Relaxed point defects in ZrSiNi (F-43m)

Each is one defect in a periodic cell, named by the atoms that it adds and removes. Nearby atoms may have rearranged, and its site needn't be the most stable one. Unless it was free, the lattice is the bulk crystal's, which may come from another functional.

One interstitial He atom (HeNi4Si4Zr4), relaxed in r2SCAN with the lattice free:
13
Lattice="0 0 -5.8294 5.8294 0 -5.8294 0 -5.8294 -5.8294" pbc="T T T"
Zr 5.785 -2.966 -14.53
Ni 4.328 -4.423 -13.073
Zr 2.871 -2.966 -11.615
Si 5.759 -2.94 -11.59
Zr 5.785 -0.052 -11.615
Ni 1.413 -4.423 -10.158
Ni 4.328 -1.509 -10.158
Si 2.896 -2.94 -8.726
Zr 2.871 -0.052 -8.701
Si 5.759 -0.077 -8.726
He 1.413 -4.423 -7.243
Ni 1.413 -1.509 -7.243
Si 2.896 -0.077 -5.76
